Relaxed crystal structures

NaBaP (F-43m), relaxed in r2SCAN+rVV10:
{"group": "F-43m", "cell": {"a": 7.299}, "sites": [["Ba", "4a", 0, 0, 0], ["Na", "4b", 0.5, 0.5, 0.5], ["P", "4c", 0.25, 0.25, 0.25]]}

KCaP (F-43m), relaxed in r2SCAN+rVV10:
{"group": "F-43m", "cell": {"a": 7.148}, "sites": [["Ca", "4a", 0, 0, 0], ["K", "4b", 0.5, 0.5, 0.5], ["P", "4c", 0.25, 0.25, 0.25]]}

LiCaP (F-43m), relaxed in r2SCAN+rVV10:
{"group": "F-43m", "cell": {"a": 6.472}, "sites": [["Ca", "4a", 0, 0, 0], ["Li", "4b", 0.5, 0.5, 0.5], ["P", "4c", 0.25, 0.25, 0.25]]}

NaBeP (P213), relaxed in r2SCAN+rVV10:
{"group": "P2_13", "cell": {"a": 5.909}, "sites": [["Na", "4a", 0.1021, 0.1021, 0.1021], ["Be", "4a", 0.399, 0.399, 0.399], ["P", "4a", 0.8167, 0.8167, 0.8167]]}

NaSrP (F-43m), relaxed in r2SCAN+rVV10:
{"group": "F-43m", "cell": {"a": 7.015}, "sites": [["Sr", "4a", 0, 0, 0], ["Na", "4b", 0.5, 0.5, 0.5], ["P", "4c", 0.25, 0.25, 0.25]]}
